Relaxed structures from a DFT study of Cu at the coincidence interface of Al(111) with Ti-terminated TiN(111)

They can include metastable forms and reference structures, such as a clean host or a free molecule. Learned potentials proposed many of the starting structures, and made any amorphous part.

A slab (Al76CuN36Ti48, net moment 7.2 μB), relaxed in r2SCAN with the first 37 atoms held:
161
Lattice="9.8873 2.4465 0 -7.0623 7.3394 0 0 0 34.39" pbc="T T F"
N 0.51 1.651 12.613
N 8.289 2.085 12.632
N -2.309 2.472 12.582
N 5.453 2.889 12.619
N 2.589 3.69 12.619
N -0.232 4.516 12.582
N -3.04 5.293 12.582
N 4.727 5.708 12.613
N -5.85 6.095 12.632
N 1.868 6.548 12.632
N -0.93 7.368 12.613
N -3.735 8.148 12.619
Ti 4.965 1.277 13.782
Ti 2.176 2.038 13.782
Ti -0.648 2.907 13.762
Ti 7.121 3.331 13.797
Ti -3.494 3.637 13.762
Ti 4.229 4.073 13.782
Ti 1.372 4.914 13.797
Ti -1.438 5.737 13.762
Ti -4.186 6.482 13.797
Ti 3.514 6.868 13.76
Ti -6.95 7.361 13.76
Ti 0.68 7.838 13.76
Al 3.79 2.463 16.039
Al 6.525 2.105 16.068
Al -1.913 2.465 16.087
Al 0.879 2.618 16.066
Al -0.423 4.862 16.087
Al 5.38 4.905 16.066
Al -3.244 4.954 16.087
Al 2.732 5.011 16.068
Al -1.952 7.204 16.066
Al -4.95 7.612 16.068
Al 9.144 2.447 16.217
Al 1.126 7.108 16.217
Al 3.923 7.62 16.217
Ti 0.023 0.018 6.503
Ti 4.966 1.243 6.5
Ti 2.142 2.056 6.5
Ti -0.683 2.871 6.501
Ti 7.083 3.28 6.502
Ti -3.51 3.687 6.501
Ti 4.258 4.094 6.5
Ti 1.435 4.909 6.502
Ti -1.39 5.728 6.501
Ti -4.215 6.543 6.502
Ti 3.553 6.948 6.503
Ti 0.728 7.766 6.503
N 1.672 0.423 7.646
N -1.152 1.24 7.643
N 6.615 1.65 7.645
N 3.789 2.463 7.647
N 0.965 3.279 7.644
N -1.861 4.094 7.641
N 5.907 4.502 7.644
N -4.687 4.908 7.643
N 3.08 5.317 7.645
N 0.257 6.135 7.643
N -2.567 6.949 7.644
N 2.377 8.172 7.644
Ti 3.318 0.832 8.865
Ti 0.497 1.647 8.862
Ti 8.265 2.056 8.864
Ti -2.329 2.462 8.86
Ti 5.438 2.871 8.865
Ti 2.612 3.687 8.865
Ti -0.212 4.505 8.861
Ti -3.04 5.316 8.86
Ti 4.729 5.723 8.862
Ti -5.864 6.13 8.864
Ti 1.904 6.543 8.864
Ti -0.92 7.359 8.862
N 0.028 0.014 10.134
N 4.968 1.244 10.135
N 2.145 2.052 10.135
N -0.679 2.871 10.125
N 7.089 3.282 10.131
N -3.511 3.683 10.125
N 4.256 4.093 10.135
N 1.431 4.912 10.131
N -1.392 5.729 10.125
N -4.214 6.536 10.131
N 3.549 6.945 10.134
N 0.728 7.77 10.134
Ti -1.146 1.236 11.402
Ti 6.62 1.659 11.4
Ti 3.789 2.462 11.402
Ti 0.968 3.274 11.397
Ti -1.86 4.093 11.385
Ti 5.904 4.5 11.397
Ti -4.693 4.904 11.402
Ti 3.07 5.315 11.4
Ti 0.258 6.141 11.402
Ti -2.565 6.952 11.397
Ti -5.383 7.752 11.4
Ti 2.377 8.171 11.407
Al -0.463 1.65 18.429
Al 5.185 1.633 18.422
Al 2.372 1.674 18.419
Al -1.862 4.095 18.426
Al 0.991 4.101 18.408
Al 3.812 4.093 18.421
Al 6.607 4.076 18.416
Al -0.442 6.527 18.43
Al -3.293 6.559 18.405
Al 5.211 6.555 18.433
Al 2.425 6.535 18.489
Al -6.115 6.588 18.485
Al 0.932 8.957 18.491
Al 0.954 0.854 20.75
Al -0.456 3.29 20.727
Al 2.373 3.291 20.741
Al 5.192 3.283 20.729
Al 8.012 3.291 20.744
Al -4.683 5.737 20.734
Al -1.876 5.732 20.725
Al 0.955 5.721 20.745
Al 6.612 5.726 20.725
Al -3.289 8.183 20.733
Al 3.798 5.724 20.753
Al -0.471 8.17 20.755
Al 2.371 8.176 20.766
Al 0.951 2.478 23.04
Al 3.766 2.486 23.047
Al 6.596 2.489 23.045
Al 5.185 4.922 23.038
Al 0.942 7.362 23.046
Al -1.888 2.499 23.078
Al 9.419 2.487 23.052
Al -3.261 4.913 23.071
Al -0.485 4.913 23.058
Al 2.361 4.916 23.059
Al -4.694 7.37 23.055
Al -1.881 7.4 23.053
Al 3.79 7.363 23.054
Al -0.503 1.71 25.335
Al 2.343 1.672 25.337
Cu -1.859 4.103 25.296
Al 0.906 4.121 25.333
Al -3.271 6.533 25.33
Al -0.503 6.527 25.327
Al 2.366 6.546 25.334
Al -6.113 6.558 25.33
Al 5.245 6.558 25.335
Al 0.938 9.004 25.338
Al 5.183 1.693 25.362
Al 3.8 4.104 25.357
Al 6.592 4.13 25.362
Al 0.908 0.848 27.642
Al -0.454 3.318 27.613
Al 2.361 3.315 27.618
Al 7.987 3.279 27.638
Al -1.902 5.656 27.598
Al 3.782 5.745 27.627
Al 6.626 5.731 27.605
Al 0.913 5.784 27.644
Al -3.302 8.178 27.627
Al -0.496 8.184 27.626
Al 2.359 8.177 27.649
Al -4.713 5.76 27.661

A slab (Al77N36Ti48, net moment 7.2 μB), relaxed in r2SCAN with the first 37 atoms held:
161
Lattice="9.8873 2.4465 0 -7.0623 7.3394 0 0 0 34.39" pbc="T T F"
N 0.51 1.651 12.613
N 8.289 2.085 12.632
N -2.309 2.472 12.582
N 5.453 2.889 12.619
N 2.589 3.69 12.619
N -0.232 4.516 12.582
N -3.04 5.293 12.582
N 4.727 5.708 12.613
N -5.85 6.095 12.632
N 1.868 6.548 12.632
N -0.93 7.368 12.613
N -3.735 8.148 12.619
Ti 4.965 1.277 13.782
Ti 2.176 2.038 13.782
Ti -0.648 2.907 13.762
Ti 7.121 3.331 13.797
Ti -3.494 3.637 13.762
Ti 4.229 4.073 13.782
Ti 1.372 4.914 13.797
Ti -1.438 5.737 13.762
Ti -4.186 6.482 13.797
Ti 3.514 6.868 13.76
Ti -6.95 7.361 13.76
Ti 0.68 7.838 13.76
Al 3.79 2.463 16.039
Al 6.525 2.105 16.068
Al -1.913 2.465 16.087
Al 0.879 2.618 16.066
Al -0.423 4.862 16.087
Al 5.38 4.905 16.066
Al -3.244 4.954 16.087
Al 2.732 5.011 16.068
Al -1.952 7.204 16.066
Al -4.95 7.612 16.068
Al 9.144 2.447 16.217
Al 1.126 7.108 16.217
Al 3.923 7.62 16.217
Ti 0.024 0.018 6.501
Ti 4.966 1.243 6.499
Ti 2.143 2.056 6.499
Ti -0.682 2.872 6.5
Ti 7.084 3.28 6.5
Ti -3.509 3.687 6.5
Ti 4.259 4.094 6.499
Ti 1.436 4.91 6.5
Ti -1.389 5.728 6.5
Ti -4.214 6.543 6.5
Ti 3.554 6.949 6.501
Ti 0.728 7.766 6.501
N 1.673 0.423 7.644
N -1.152 1.24 7.642
N 6.616 1.651 7.644
N 3.79 2.463 7.646
N 0.965 3.279 7.643
N -1.86 4.095 7.641
N 5.908 4.502 7.643
N -4.687 4.908 7.642
N 3.081 5.317 7.644
N 0.258 6.135 7.642
N -2.567 6.949 7.643
N 2.377 8.172 7.643
Ti 3.319 0.832 8.864
Ti 0.497 1.647 8.861
Ti 8.265 2.057 8.863
Ti -2.329 2.462 8.859
Ti 5.438 2.871 8.864
Ti 2.612 3.687 8.864
Ti -0.212 4.505 8.86
Ti -3.04 5.316 8.86
Ti 4.729 5.723 8.861
Ti -5.863 6.13 8.863
Ti 1.904 6.543 8.863
Ti -0.919 7.359 8.861
N 0.029 0.014 10.133
N 4.968 1.245 10.134
N 2.145 2.052 10.134
N -0.679 2.871 10.124
N 7.089 3.282 10.13
N -3.511 3.683 10.124
N 4.256 4.093 10.134
N 1.431 4.912 10.13
N -1.391 5.729 10.124
N -4.214 6.536 10.13
N 3.549 6.945 10.134
N 0.729 7.77 10.133
Ti -1.145 1.236 11.402
Ti 6.62 1.659 11.4
Ti 3.79 2.462 11.401
Ti 0.968 3.274 11.397
Ti -1.86 4.093 11.385
Ti 5.904 4.5 11.397
Ti -4.693 4.904 11.402
Ti 3.07 5.315 11.4
Ti 0.258 6.141 11.402
Ti -2.565 6.952 11.397
Ti -5.383 7.752 11.4
Ti 2.377 8.171 11.406
Al -0.462 1.645 18.427
Al 5.186 1.632 18.421
Al 2.377 1.67 18.418
Al -1.861 4.092 18.416
Al 0.994 4.096 18.407
Al 3.812 4.089 18.421
Al 6.605 4.073 18.414
Al -0.438 6.525 18.43
Al -3.292 6.557 18.402
Al 5.208 6.554 18.431
Al 2.426 6.534 18.486
Al -6.115 6.586 18.483
Al 0.931 8.956 18.488
Al -0.453 3.285 20.714
Al 2.374 3.287 20.741
Al 5.192 3.279 20.73
Al 8.011 3.285 20.736
Al -4.686 5.736 20.729
Al -1.875 5.731 20.711
Al 0.959 5.719 20.737
Al 6.61 5.722 20.713
Al -3.286 8.18 20.733
Al 0.956 0.85 20.75
Al 3.797 5.719 20.754
Al -0.472 8.168 20.757
Al 2.37 8.174 20.761
Al 0.942 2.481 23.049
Al 3.766 2.482 23.048
Al 6.595 2.475 23.043
Al 9.418 2.477 23.045
Al -3.288 4.921 23.047
Al -0.466 4.923 23.039
Al 5.192 4.922 23.046
Al 0.945 7.363 23.044
Al 3.78 7.363 23.047
Al -1.885 2.471 23.053
Al 2.37 4.917 23.056
Al -4.703 7.377 23.052
Al -1.885 7.385 23.061
Al -0.482 1.671 25.345
Al 2.346 1.67 25.348
Al -1.883 4.106 25.346
Al 0.946 4.122 25.349
Al 2.363 6.549 25.343
Al -6.122 6.561 25.336
Al -3.298 6.567 25.345
Al -0.487 6.555 25.343
Al 5.189 6.56 25.348
Al 0.939 8.999 25.346
Al 5.178 1.691 25.37
Al 3.792 4.098 25.368
Al 6.574 4.099 25.372
Al 0.911 0.842 27.664
Al -0.424 3.301 27.665
Al 2.378 3.298 27.65
Al 7.987 3.294 27.656
Al -1.909 5.694 27.674
Al 3.768 5.733 27.658
Al 6.578 5.72 27.663
Al -4.713 5.764 27.677
Al 0.907 5.777 27.669
Al -3.302 8.196 27.657
Al -0.49 8.199 27.65
Al 2.359 8.172 27.666

A slab (Al76CuN36Ti48, net moment 7.2 μB), relaxed in r2SCAN with the first 37 atoms held:
161
Lattice="9.8873 2.4465 0 -7.0623 7.3394 0 0 0 34.39" pbc="T T F"
N 0.51 1.651 12.613
N 8.289 2.085 12.632
N -2.309 2.472 12.582
N 5.453 2.889 12.619
N 2.589 3.69 12.619
N -0.232 4.516 12.582
N -3.04 5.293 12.582
N 4.727 5.708 12.613
N -5.85 6.095 12.632
N 1.868 6.548 12.632
N -0.93 7.368 12.613
N -3.735 8.148 12.619
Ti 4.965 1.277 13.782
Ti 2.176 2.038 13.782
Ti -0.648 2.907 13.762
Ti 7.121 3.331 13.797
Ti -3.494 3.637 13.762
Ti 4.229 4.073 13.782
Ti 1.372 4.914 13.797
Ti -1.438 5.737 13.762
Ti -4.186 6.482 13.797
Ti 3.514 6.868 13.76
Ti -6.95 7.361 13.76
Ti 0.68 7.838 13.76
Al 3.79 2.463 16.039
Al 6.525 2.105 16.068
Al -1.913 2.465 16.087
Al 0.879 2.618 16.066
Al -0.423 4.862 16.087
Al 5.38 4.905 16.066
Al -3.244 4.954 16.087
Al 2.732 5.011 16.068
Al -1.952 7.204 16.066
Al -4.95 7.612 16.068
Al 9.144 2.447 16.217
Al 1.126 7.108 16.217
Al 3.923 7.62 16.217
Ti 0.024 0.018 6.502
Ti 4.966 1.243 6.5
Ti 2.143 2.056 6.5
Ti -0.682 2.871 6.501
Ti 7.084 3.28 6.501
Ti -3.51 3.687 6.501
Ti 4.259 4.094 6.5
Ti 1.436 4.91 6.501
Ti -1.39 5.728 6.501
Ti -4.214 6.543 6.501
Ti 3.553 6.948 6.502
Ti 0.728 7.766 6.502
N 1.672 0.423 7.645
N -1.152 1.24 7.643
N 6.615 1.65 7.645
N 3.79 2.463 7.646
N 0.965 3.279 7.644
N -1.86 4.094 7.641
N 5.908 4.502 7.644
N -4.687 4.908 7.643
N 3.081 5.317 7.645
N 0.258 6.135 7.643
N -2.567 6.949 7.644
N 2.377 8.172 7.644
Ti 3.318 0.832 8.864
Ti 0.497 1.647 8.862
Ti 8.265 2.056 8.863
Ti -2.329 2.461 8.86
Ti 5.438 2.871 8.864
Ti 2.612 3.687 8.864
Ti -0.212 4.505 8.86
Ti -3.04 5.316 8.86
Ti 4.729 5.723 8.862
Ti -5.863 6.13 8.863
Ti 1.904 6.543 8.864
Ti -0.92 7.359 8.862
N 0.029 0.014 10.134
N 4.968 1.244 10.135
N 2.145 2.052 10.135
N -0.679 2.871 10.124
N 7.09 3.282 10.13
N -3.51 3.683 10.125
N 4.256 4.093 10.135
N 1.431 4.912 10.131
N -1.392 5.729 10.124
N -4.214 6.535 10.131
N 3.549 6.945 10.134
N 0.728 7.77 10.134
Ti -1.146 1.236 11.402
Ti 6.62 1.66 11.4
Ti 3.79 2.462 11.401
Ti 0.968 3.274 11.397
Ti -1.86 4.093 11.385
Ti 5.904 4.5 11.398
Ti -4.693 4.903 11.402
Ti 3.07 5.315 11.401
Ti 0.258 6.141 11.402
Ti -2.565 6.952 11.397
Ti -5.383 7.753 11.4
Ti 2.377 8.171 11.406
Al -0.463 1.648 18.434
Al 5.182 1.628 18.417
Al 2.372 1.665 18.423
Al -1.863 4.095 18.421
Al 0.986 4.097 18.413
Al 3.808 4.086 18.419
Al 6.602 4.067 18.409
Al -0.446 6.526 18.427
Al -3.293 6.557 18.412
Al 5.209 6.554 18.43
Al 2.424 6.533 18.485
Al -6.116 6.582 18.485
Al 0.931 8.949 18.487
Al -0.463 3.288 20.72
Al 2.368 3.283 20.732
Al 5.189 3.277 20.725
Al 8.006 3.283 20.735
Al -4.69 5.728 20.74
Al -1.879 5.73 20.719
Al 0.951 5.723 20.74
Al 3.791 5.718 20.747
Al 6.609 5.723 20.714
Al -3.291 8.174 20.739
Al 0.954 0.848 20.754
Al -0.478 8.164 20.757
Al 2.362 8.172 20.761
Al 0.95 2.471 23.045
Al 3.776 2.482 23.032
Al 6.589 2.474 23.05
Al 9.427 2.474 23.047
Al -0.473 4.914 23.042
Al 2.347 4.913 23.044
Al 5.186 4.93 23.045
Al -4.683 7.359 23.047
Al 3.759 7.358 23.035
Al -1.883 2.502 23.066
Al -3.298 4.941 23.057
Al 0.909 7.349 23.068
Al -1.898 7.354 23.064
Cu -3.333 6.553 25.212
Al 2.387 1.624 25.317
Al 5.172 1.635 25.321
Al -0.473 1.672 25.339
Al 0.922 4.114 25.344
Al 3.774 4.1 25.319
Al 6.6 4.124 25.334
Al -6.068 6.564 25.321
Al 2.34 6.554 25.331
Al 5.189 6.586 25.324
Al 0.945 8.987 25.337
Al -1.932 4.193 25.391
Al -0.577 6.539 25.394
Al -3.237 8.083 27.549
Al 0.932 0.879 27.631
Al 2.387 3.24 27.622
Al 8.003 3.237 27.646
Al -0.485 3.307 27.639
Al 5.183 3.279 27.636
Al -4.596 5.74 27.563
Al 0.948 5.736 27.641
Al 3.768 5.72 27.636
Al 2.455 8.195 27.634
Al 6.592 5.702 27.659
Al -0.441 8.173 27.653

A slab (Al77N36Ti48, net moment 7.2 μB), relaxed in r2SCAN with the first 37 atoms held:
161
Lattice="9.8873 2.4465 0 -7.0623 7.3394 0 0 0 34.39" pbc="T T F"
N 0.51 1.651 12.613
N 8.289 2.085 12.632
N -2.309 2.472 12.582
N 5.453 2.889 12.619
N 2.589 3.69 12.619
N -0.232 4.516 12.582
N -3.04 5.293 12.582
N 4.727 5.708 12.613
N -5.85 6.095 12.632
N 1.868 6.548 12.632
N -0.93 7.368 12.613
N -3.735 8.148 12.619
Ti 4.965 1.277 13.782
Ti 2.176 2.038 13.782
Ti -0.648 2.907 13.762
Ti 7.121 3.331 13.797
Ti -3.494 3.637 13.762
Ti 4.229 4.073 13.782
Ti 1.372 4.914 13.797
Ti -1.438 5.737 13.762
Ti -4.186 6.482 13.797
Ti 3.514 6.868 13.76
Ti -6.95 7.361 13.76
Ti 0.68 7.838 13.76
Al 3.79 2.463 16.039
Al 6.525 2.105 16.068
Al -1.913 2.465 16.087
Al 0.879 2.618 16.066
Al -0.423 4.862 16.087
Al 5.38 4.905 16.066
Al -3.244 4.954 16.087
Al 2.732 5.011 16.068
Al -1.952 7.204 16.066
Al -4.95 7.612 16.068
Al 9.144 2.447 16.217
Al 1.126 7.108 16.217
Al 3.923 7.62 16.217
Ti 0.024 0.018 6.501
Ti 4.967 1.243 6.499
Ti 2.143 2.056 6.499
Ti -0.682 2.872 6.5
Ti 7.084 3.28 6.5
Ti -3.509 3.687 6.5
Ti 4.259 4.094 6.499
Ti 1.436 4.91 6.5
Ti -1.39 5.728 6.5
Ti -4.214 6.543 6.501
Ti 3.554 6.948 6.501
Ti 0.729 7.766 6.501
N 1.673 0.423 7.645
N -1.152 1.24 7.642
N 6.616 1.651 7.645
N 3.79 2.463 7.646
N 0.965 3.279 7.644
N -1.86 4.094 7.641
N 5.908 4.502 7.644
N -4.687 4.908 7.642
N 3.081 5.317 7.645
N 0.258 6.136 7.642
N -2.567 6.949 7.644
N 2.377 8.172 7.643
Ti 3.319 0.832 8.864
Ti 0.497 1.647 8.861
Ti 8.265 2.056 8.863
Ti -2.329 2.462 8.86
Ti 5.438 2.871 8.864
Ti 2.612 3.687 8.864
Ti -0.212 4.505 8.86
Ti -3.04 5.317 8.86
Ti 4.729 5.723 8.862
Ti -5.863 6.13 8.863
Ti 1.904 6.543 8.863
Ti -0.919 7.359 8.861
N 0.029 0.014 10.134
N 4.968 1.244 10.135
N 2.145 2.052 10.135
N -0.679 2.871 10.124
N 7.09 3.282 10.13
N -3.51 3.683 10.124
N 4.256 4.093 10.134
N 1.431 4.912 10.13
N -1.391 5.729 10.124
N -4.214 6.536 10.131
N 3.549 6.945 10.134
N 0.729 7.77 10.134
Ti -1.146 1.236 11.402
Ti 6.62 1.66 11.4
Ti 3.79 2.462 11.402
Ti 0.968 3.274 11.397
Ti -1.86 4.093 11.385
Ti 5.904 4.5 11.397
Ti -4.693 4.904 11.402
Ti 3.07 5.315 11.4
Ti 0.258 6.141 11.402
Ti -2.565 6.952 11.397
Ti -5.383 7.753 11.4
Ti 2.377 8.171 11.406
Al 5.181 1.631 18.419
Al -0.462 1.651 18.43
Al 2.372 1.669 18.421
Al -1.864 4.093 18.418
Al 0.987 4.1 18.41
Al 3.805 4.09 18.421
Al 6.599 4.071 18.407
Al -0.445 6.526 18.427
Al -3.293 6.559 18.406
Al 5.208 6.558 18.429
Al 2.422 6.534 18.484
Al -6.116 6.585 18.482
Al 0.929 8.952 18.483
Al 0.952 0.852 20.749
Al -0.464 3.291 20.716
Al 2.365 3.291 20.734
Al 5.184 3.284 20.73
Al 8.001 3.287 20.731
Al -4.69 5.735 20.733
Al -1.88 5.733 20.706
Al 0.948 5.73 20.738
Al 6.607 5.726 20.709
Al -3.295 8.18 20.733
Al 3.79 5.727 20.75
Al -0.479 8.17 20.751
Al 2.363 8.177 20.759
Al 0.935 2.484 23.04
Al 3.761 2.482 23.046
Al 6.585 2.487 23.048
Al 9.416 2.487 23.042
Al -3.305 4.929 23.039
Al -0.481 4.927 23.035
Al 2.342 4.924 23.043
Al 5.175 4.931 23.046
Al -1.887 7.376 23.043
Al 3.765 7.374 23.048
Al -1.889 2.498 23.051
Al -4.702 7.374 23.055
Al 0.923 7.365 23.054
Al -0.493 1.684 25.345
Al 2.344 1.67 25.338
Al 5.17 1.678 25.343
Al 0.924 4.121 25.343
Al 3.758 4.121 25.33
Al 6.588 4.133 25.338
Al -6.127 6.578 25.346
Al 2.332 6.565 25.34
Al 5.167 6.572 25.344
Al 0.932 9.009 25.341
Al -1.899 4.148 25.364
Al -3.29 6.554 25.371
Al -0.51 6.553 25.367
Al -0.506 3.333 27.649
Al -3.312 8.191 27.649
Al 0.891 0.906 27.66
Al 2.351 3.291 27.652
Al 5.161 3.331 27.661
Al 7.966 3.263 27.664
Al 3.728 5.746 27.662
Al -4.715 5.762 27.654
Al 0.913 5.756 27.652
Al 6.576 5.76 27.657
Al -0.502 8.184 27.652
Al 2.381 8.21 27.666
